Relaxed crystal structures

FeNiAl2 (Pmmm), relaxed in r2SCAN:
{"group": "Pmmm", "cell": {"a": 2.745, "b": 2.91, "c": 6.103}, "sites": [["Ni", "1a", 0, 0, 0], ["Fe", "1c", 0, 0, 0.5], ["Al", "2t", 0.5, 0.5, 0.2399]]}

Mn2FeAl (P4mm), relaxed in r2SCAN:
{"group": "P4mm", "cell": {"a": 3.091, "c": 5.571}, "sites": [["Al", "1a", 0, 0, 0], ["Fe", "1b", 0.5, 0.5, 0.2235], ["Mn", "1a", 0, 0, 0.4807], ["Mn", "1b", 0.5, 0.5, 0.7225]]}

Mn2Fe2CoAl2 (I4/mmm), relaxed in r2SCAN:
{"group": "I4/mmm", "cell": {"a": 2.723, "c": 24.26}, "sites": [["Co", "2a", 0, 0, 0], ["Al", "4e", 0, 0, 0.4391], ["Fe", "4e", 0, 0, 0.1332], ["Mn", "4e", 0, 0, 0.2904]]}

VMn4Fe3Al3 (Cmcm), relaxed in r2SCAN:
{"group": "Cmcm", "cell": {"a": 4.066, "b": 33.918, "c": 4.05}, "sites": [["Fe", "4c", 0, 0.25, 0.25], ["Fe", "4c", 0, 0.333, 0.25], ["Fe", "4c", 0, 0.1671, 0.25], ["V", "4c", 0, 0.7912, 0.25], ["Al", "4c", 0, 0.7085, 0.25], ["Al", "4c", 0, 0.8724, 0.25], ["Al", "4c", 0, 0.6279, 0.25], ["Mn", "4c", 0, 0.4236, 0.25], ["Mn", "4c", 0, 0.0765, 0.25], ["Mn", "4c", 0, 0.9744, 0.25], ["Mn", "4c", 0, 0.5256, 0.25]]}

VMnFe3Al3 (P4/nmm), relaxed in r2SCAN:
{"group": "P4/nmm", "origin": 1, "cell": {"a": 4.028, "c": 11.679}, "sites": [["Fe", "2a", 0, 0, 0], ["V", "2c", 0, 0.5, 0.1207], ["Al", "2c", 0, 0.5, 0.8793], ["Fe", "4f", 0, 0, 0.2407], ["Al", "2c", 0, 0.5, 0.3571], ["Al", "2c", 0, 0.5, 0.6438], ["Mn", "2b", 0, 0, 0.5]]}

V2Mn2Fe5Al4 (Cmcm), relaxed in r2SCAN:
{"group": "Cmcm", "cell": {"a": 4.023, "b": 38.638, "c": 4.023}, "sites": [["Fe", "4c", 0, 0.25, 0.25], ["Fe", "4c", 0, 0.3228, 0.25], ["Fe", "4c", 0, 0.1772, 0.25], ["Fe", "4c", 0, 0.3957, 0.25], ["Fe", "4c", 0, 0.1043, 0.25], ["V", "4c", 0, 0.7866, 0.25], ["V", "4c", 0, 0.6404, 0.25], ["Al", "4c", 0, 0.7135, 0.25], ["Al", "4c", 0, 0.8595, 0.25], ["Al", "4c", 0, 0.9309, 0.25], ["Al", "4c", 0, 0.5688, 0.25], ["Mn", "4c", 0, 0.4775, 0.25], ["Mn", "4c", 0, 0.0225, 0.25]]}

MnFeAlSn (I-4m2), relaxed in r2SCAN:
{"group": "I-4m2", "cell": {"a": 3.946, "c": 7.827}, "sites": [["Mn", "2a", 0, 0, 0], ["Fe", "2b", 0, 0, 0.5], ["Al", "2c", 0, 0.5, 0.25], ["Sn", "2d", 0, 0.5, 0.75]]}
